Relaxed structures: P31c Si3N4(10-10) on P21/c Sr2B2O5(001)

1 cell of Si3N4(10-10) on 1 of Sr2B2O5(001), with [0001] along [010]; the film is strained by −0.3% and −5.0% in the plane and +1.7% along its normal. The learned potential PET-MAD placed the film on the substrate, for up to three pairs of terminations. DFT then relaxed up to 6 Å on each side of the interface, with the rest of the substrate held and the rest of the film rigid, and the same atoms of each slab alone.

The interface (16 B, 48 N, 40 O, 36 Si and 16 Sr atoms), relaxed in r2SCAN+rVV10:
156
Lattice="5.3353 0 0 0 7.7226 0 0 0 56" pbc="T T F"
O 4.655 6.994 6.631
Sr 3.099 1.355 6.894
O 1.507 3.147 6.914
O 4.436 3.324 7.089
Sr 2.914 5.225 7.146
B 0.358 3.571 7.478
B 0.14 7.442 7.601
O 1.495 7.328 7.722
O 4.725 0.465 8.608
O 0.604 4.434 8.629
O 3.778 5.241 9.463
B 5.131 5.141 9.581
B 4.945 1.266 9.752
Sr 2.409 7.31 10.175
O 0.817 1.459 10.322
O 3.793 1.725 10.313
Sr 2.191 3.531 10.515
O 0.537 5.647 10.608
O 3.176 7.284 12.532
Sr 4.854 1.72 12.624
O 3.486 3.795 12.779
O 1.132 3.505 12.856
Sr 5.094 5.646 12.959
B 2.296 3.959 13.396
B 2.42 0.102 13.528
O 1.073 0.01 13.666
O 3.22 0.867 14.45
O 2.116 4.722 14.582
O 4.263 5.579 15.366
B 2.916 5.487 15.504
B 3.039 1.631 15.636
Sr 0.241 7.666 16.073
O 4.203 2.085 16.176
O 1.849 1.794 16.253
Sr 0.482 3.87 16.408
O 2.16 6.029 16.5
O 4.827 7.639 18.434
Sr 3.149 2.075 18.525
O 4.517 4.151 18.68
O 1.536 3.86 18.757
Sr 2.909 6.001 18.861
B 0.372 4.314 19.297
B 0.248 0.458 19.429
O 1.595 0.366 19.567
O 4.783 1.223 20.352
O 0.552 5.078 20.483
O 3.74 5.935 21.268
B 5.088 5.843 21.406
B 4.964 1.986 21.538
Sr 2.426 0.299 21.974
O 3.8 2.441 22.078
O 0.819 2.15 22.155
Sr 2.186 4.225 22.31
O 0.508 6.384 22.401
O 3.148 0.041 24.239
Sr 4.886 2.468 24.494
O 3.508 4.506 24.6
O 1.17 4.261 24.746
Sr 5.126 6.324 24.726
B 2.452 0.608 25.246
B 2.348 4.695 25.248
O 1.096 0.666 25.361
O 3.298 1.196 26.225
O 2.236 5.502 26.454
B 3.144 2.325 27.135
O 4.458 6.222 27.216
O 4.348 2.92 27.269
B 3.135 6.181 27.266
Sr 0.297 0.808 27.662
O 1.971 2.567 27.713
O 2.42 6.923 28.281
Sr 0.508 4.353 28.392
Si 2.907 7.184 29.823
N 4.545 7.631 30.203
N 5.216 2.683 30.362
N 1.806 0.431 30.632
N 3.152 5.656 30.628
Si 0.215 1.154 30.813
N 0.522 5.146 30.969
Si 4.642 6.226 31.261
Si 0.243 3.54 31.764
Si 2 5.28 31.805
Si 1.977 0.422 32.368
N 1.843 3.726 32.483
N 0.492 1.224 32.583
N 3.233 1.313 32.993
N 1.986 6.551 32.978
N 4.617 6.595 32.954
N 4.46 3.833 33.085
Si 3.006 2.952 33.447
Si 4.626 0.493 33.525
Si 4.641 5.26 34.032
Si 1.983 6.284 34.661
N 0.628 5.35 35.1
N 3.319 5.356 35.102
N 4.563 0.605 35.239
N 2.727 2.751 35.16
N 1.865 0.017 35.57
Si 3.058 1.196 35.857
Si 3.054 4.08 36.21
Si 0.388 0.218 36.428
Si 0.389 5.059 36.781
N 4.531 3.878 37.068
N 1.871 4.43 37.391
N 3.303 1.518 37.543
N 0.047 6.602 37.454
N 0.64 1.492 37.57
Si 4.655 2.45 38.011
Si 1.991 1.411 38.608
Si 1.989 4.341 39.111
Si 0.372 6.801 39.136
N 1.855 7.626 39.413
N 1.992 2.729 39.729
N 4.662 2.728 39.726
N 0.627 5.189 39.688
N 3.296 5.191 39.766
N 4.523 7.624 40.046
Si 4.655 4.34 40.344
Si 3.038 6.801 40.322
Si 4.658 1.411 40.847
Si 1.985 2.45 41.443
N 0.633 1.52 41.913
N 3.304 1.489 41.882
N 2.713 6.602 42.004
N 4.54 4.43 42.064
N 1.865 3.878 42.387
Si 3.058 5.058 42.675
Si 3.054 0.219 43.028
Si 0.388 4.079 43.245
Si 0.389 1.197 43.599
N 4.531 0.017 43.885
N 1.871 0.569 44.209
N 0.047 2.741 44.271
N 0.649 5.362 44.337
N 3.299 5.348 44.352
Si 4.65 6.284 44.789
Si 1.968 5.254 45.405
Si 1.95 0.475 45.923
Si 0.333 2.944 45.995
N 1.79 3.826 46.328
N 0.555 1.298 46.437
N 4.654 6.538 46.478
N 1.942 6.579 46.488
N 3.147 1.2 46.857
Si 4.611 0.426 47.028
N 4.502 3.697 46.968
Si 4.656 5.248 47.64
Si 2.866 3.567 47.703
Si 2.018 6.19 48.174
N 3.205 5.131 48.468
Si 2.859 1.226 48.667
N 4.478 0.529 48.825
N 0.476 5.692 48.813
N 2.34 2.697 49.006
N 1.941 7.617 49.194
Si 0.321 7.276 49.381

The strained slab of P31c Si3N4(10-10) alone (48 N and 36 Si atoms), relaxed in r2SCAN+rVV10:
84
Lattice="5.3353 0 0 0 7.7226 0 0 0 33.6" pbc="T T F"
Si 3.003 7.303 7.163
N 4.617 7.638 7.316
N 5.026 2.716 7.492
N 1.822 0.556 7.679
N 3.151 5.718 7.714
Si 0.207 1.243 7.848
N 0.549 5.144 8.043
Si 4.701 6.207 8.343
Si 0.206 3.578 8.807
Si 1.997 5.26 8.884
Si 1.956 0.435 9.487
N 1.835 3.708 9.546
N 0.482 1.208 9.647
N 1.99 6.551 10.048
N 4.616 6.591 10.032
N 3.226 1.31 10.085
N 4.454 3.847 10.17
Si 3.005 2.958 10.52
Si 4.623 0.489 10.599
Si 4.639 5.262 11.116
Si 1.984 6.289 11.739
N 2.728 2.757 12.235
N 0.63 5.357 12.178
N 3.319 5.368 12.186
N 4.563 0.608 12.313
N 1.865 0.023 12.646
Si 3.058 1.202 12.933
Si 3.054 4.086 13.287
Si 0.388 0.224 13.504
Si 0.389 5.064 13.857
N 4.531 3.884 14.144
N 1.871 4.436 14.468
N 0.047 6.608 14.53
N 0.64 1.498 14.646
N 3.303 1.524 14.619
Si 4.655 2.455 15.088
Si 1.991 1.417 15.684
Si 1.989 4.347 16.188
Si 0.372 6.807 16.212
N 1.855 7.632 16.489
N 1.992 2.735 16.805
N 4.662 2.734 16.802
N 0.627 5.195 16.765
N 3.296 5.197 16.842
N 4.523 7.63 17.122
Si 4.655 4.346 17.42
Si 3.038 6.807 17.399
Si 4.658 1.417 17.923
Si 1.985 2.456 18.519
N 0.633 1.526 18.989
N 3.304 1.495 18.959
N 4.54 4.436 19.141
N 2.713 6.607 19.08
N 1.865 3.884 19.463
Si 3.058 5.064 19.751
Si 3.054 0.225 20.104
Si 0.388 4.085 20.322
Si 0.389 1.203 20.675
N 4.531 0.023 20.961
N 1.871 0.574 21.285
N 0.047 2.747 21.348
N 0.649 5.367 21.413
N 3.299 5.354 21.428
Si 4.65 6.29 21.866
Si 1.968 5.26 22.482
Si 1.95 0.48 22.999
Si 0.333 2.95 23.071
N 1.79 3.832 23.404
N 0.555 1.304 23.514
N 4.654 6.544 23.554
N 1.942 6.585 23.564
N 3.147 1.206 23.933
N 4.502 3.703 24.045
Si 4.611 0.431 24.104
Si 4.656 5.254 24.716
Si 2.866 3.573 24.78
Si 2.018 6.196 25.25
N 3.205 5.137 25.544
Si 2.859 1.232 25.743
N 4.478 0.535 25.902
N 0.476 5.697 25.889
N 2.34 2.703 26.082
N 1.941 7.622 26.271
Si 0.321 7.282 26.457

The interface (16 B, 48 N, 40 O, 36 Si and 16 Sr atoms), relaxed in r2SCAN+rVV10:
156
Lattice="5.3353 0 0 0 7.7226 0 0 0 57.6" pbc="T T F"
O 4.655 6.994 6.91
Sr 3.099 1.355 7.173
O 1.507 3.147 7.193
O 4.436 3.324 7.368
Sr 2.914 5.225 7.425
B 0.358 3.571 7.757
B 0.14 7.442 7.88
O 1.495 7.328 8.001
O 4.725 0.465 8.886
O 0.604 4.434 8.908
O 3.778 5.241 9.741
B 5.131 5.141 9.86
B 4.945 1.266 10.031
Sr 2.409 7.31 10.454
O 0.817 1.459 10.601
O 3.793 1.725 10.592
Sr 2.191 3.531 10.794
O 0.537 5.647 10.887
O 3.176 7.284 12.811
Sr 4.854 1.72 12.903
O 1.132 3.505 13.135
O 3.486 3.795 13.058
Sr 5.094 5.646 13.238
B 2.296 3.959 13.675
B 2.42 0.102 13.807
O 1.073 0.01 13.945
O 3.22 0.867 14.729
O 2.116 4.722 14.861
O 4.263 5.579 15.645
B 2.916 5.487 15.783
B 3.039 1.631 15.915
Sr 0.241 7.666 16.351
O 1.849 1.794 16.532
O 4.203 2.085 16.455
Sr 0.482 3.87 16.687
O 2.16 6.029 16.779
O 4.827 7.639 18.713
Sr 3.149 2.075 18.804
O 1.536 3.86 19.036
O 4.517 4.151 18.959
Sr 2.909 6.001 19.14
B 0.372 4.314 19.576
B 0.248 0.458 19.708
O 1.595 0.366 19.846
O 4.783 1.223 20.631
O 0.552 5.078 20.762
O 3.74 5.935 21.547
B 5.088 5.843 21.685
B 4.964 1.986 21.817
Sr 2.426 0.299 22.253
O 0.819 2.15 22.434
O 3.8 2.441 22.357
Sr 2.186 4.225 22.589
O 0.508 6.384 22.68
O 3.325 0.327 24.519
Sr 4.906 2.372 24.739
O 3.437 4.448 24.853
Sr 5.007 6.293 24.977
O 1.101 4.238 25.167
O 1.109 0.504 25.459
B 2.464 0.482 25.551
B 2.32 4.667 25.569
O 3.033 0.611 26.848
O 2.286 5.473 26.773
O 4.595 2.328 27.314
B 3.328 1.88 27.508
O 4.536 6.02 27.45
B 3.246 5.891 27.728
Sr 0.725 0.388 27.951
O 2.322 2.423 28.188
Sr 0.648 4.129 28.181
O 2.613 6.089 29.005
N 4.325 0.128 29.915
N 4.802 5.094 30.191
Si 3.685 6.315 30.324
N 0.593 2.475 30.584
Si 5.051 1.085 30.967
Si 4.919 3.878 31.253
Si 1.878 2.817 31.872
N 3.386 3.63 32.098
N 2.989 6.387 32.082
N 0.794 3.986 32.461
N 4.629 0.88 32.571
N 1.912 1.332 32.758
Si 3.138 0.145 32.979
Si 3.126 5.032 33.224
Si 0.482 1.204 33.729
Si 0.499 4.16 34.089
N 4.56 5.256 34.249
N 2.013 4.787 34.586
N 0.181 2.574 34.692
N 3.34 7.567 34.682
N 0.697 7.653 34.836
Si 4.701 6.67 35.204
Si 2.092 7.721 35.815
Si 0.516 2.343 36.344
Si 2.134 4.803 36.319
N 1.999 1.518 36.621
N 0.772 3.955 36.897
N 2.136 6.415 36.937
N 4.806 6.416 36.934
N 3.44 3.953 36.974
N 4.667 1.52 37.254
Si 3.183 2.343 37.531
Si 4.8 4.804 37.552
Si 4.802 0.01 38.055
Si 2.13 6.694 38.651
N 0.777 7.624 39.121
N 3.449 7.655 39.09
N 2.858 2.542 39.212
N 4.684 4.714 39.273
N 2.01 5.266 39.595
Si 3.203 4.086 39.883
Si 3.198 1.203 40.236
Si 0.532 5.064 40.453
Si 0.533 0.224 40.807
N 4.676 1.404 41.093
N 2.015 0.853 41.417
N 0.192 6.403 41.48
N 0.785 3.79 41.596
N 3.447 3.765 41.568
Si 4.8 2.833 42.037
Si 2.135 3.871 42.634
Si 2.134 0.942 43.137
Si 0.516 6.204 43.161
N 1.999 5.379 43.439
N 0.772 0.094 43.714
N 3.44 0.092 43.791
N 2.136 2.554 43.755
N 4.806 2.555 43.752
N 4.667 5.381 44.071
Si 3.183 6.205 44.348
Si 4.8 0.942 44.37
Si 4.802 3.872 44.873
Si 2.078 2.812 45.474
N 3.418 3.777 45.865
N 0.744 3.758 45.965
N 2.846 6.426 46.01
N 4.685 0.895 46.1
N 1.911 1.385 46.404
Si 3.173 0.287 46.63
Si 3.195 5.056 46.97
Si 0.49 1.128 47.412
Si 0.524 4.078 47.651
N 4.638 5.252 47.883
N 2.041 4.704 48.153
N 3.444 0.172 48.278
N 0.336 2.544 48.457
N 0.729 7.495 48.602
Si 4.53 6.697 48.832
Si 2.242 0.034 49.521
Si 2.3 4.976 49.815
Si 1.156 2.561 50.018
N 3.249 6.33 50.117
N 2.008 1.294 50.548
N 1.299 4.076 50.705

The strained slab of P31c Si3N4(10-10) alone (48 N and 36 Si atoms), relaxed in r2SCAN+rVV10:
84
Lattice="5.3353 0 0 0 7.7226 0 0 0 34.56" pbc="T T F"
N 3.976 0.2 6.913
N 4.663 5.141 7.057
N 0.572 2.473 7.507
Si 3.836 6.415 7.602
Si 4.967 1.113 7.803
Si 4.91 3.895 8.101
Si 1.857 2.832 8.778
N 3.388 3.633 9.01
N 3.006 6.402 9.153
N 0.778 4.037 9.343
N 4.692 0.849 9.463
N 1.958 1.379 9.72
Si 3.181 0.212 9.971
Si 3.149 4.988 10.204
Si 0.516 1.196 10.647
Si 0.504 4.148 10.993
N 4.573 5.243 11.212
N 2.017 4.758 11.521
N 0.187 2.564 11.612
N 3.393 7.612 11.655
N 0.737 7.637 11.753
Si 4.732 6.672 12.145
Si 2.113 0.002 12.756
Si 0.521 2.341 13.277
Si 2.138 4.802 13.253
N 2.004 1.517 13.555
N 0.777 3.954 13.83
N 3.445 3.952 13.907
N 2.141 6.414 13.871
N 4.811 6.415 13.868
N 4.672 1.519 14.187
Si 3.188 2.342 14.464
Si 4.804 4.803 14.485
Si 4.807 0.009 14.989
Si 2.135 6.693 15.584
N 3.454 7.654 16.024
N 2.862 2.541 16.145
N 0.782 7.623 16.055
N 4.689 4.713 16.206
N 2.014 5.264 16.529
Si 3.208 4.085 16.816
Si 3.203 1.202 17.17
Si 0.537 5.063 17.387
Si 0.538 0.223 17.74
N 4.681 1.403 18.027
N 2.02 0.852 18.351
N 0.197 6.402 18.413
N 0.789 3.789 18.529
N 3.452 3.764 18.502
Si 4.804 2.832 18.971
Si 2.14 3.87 19.568
Si 2.138 0.94 20.071
Si 0.521 6.203 20.095
N 2.004 5.378 20.372
N 0.777 0.093 20.648
N 3.445 0.09 20.725
N 2.141 2.553 20.688
N 4.811 2.553 20.685
N 4.672 5.38 21.005
Si 4.804 0.941 21.303
Si 3.188 6.203 21.282
Si 4.807 3.87 21.806
Si 2.083 2.811 22.408
N 3.423 3.775 22.798
N 0.749 3.757 22.899
N 2.851 6.425 22.944
N 4.69 0.894 23.033
N 1.916 1.384 23.337
Si 3.178 0.286 23.564
Si 3.2 5.055 23.904
Si 0.495 1.127 24.346
Si 0.529 4.077 24.585
N 4.643 5.25 24.817
N 2.046 4.703 25.087
N 3.449 0.171 25.211
N 0.341 2.543 25.391
N 0.734 7.494 25.535
Si 4.535 6.696 25.765
Si 2.247 0.033 26.455
Si 2.305 4.975 26.748
Si 1.161 2.56 26.952
N 3.254 6.329 27.051
N 2.013 1.293 27.482
N 1.304 4.075 27.639
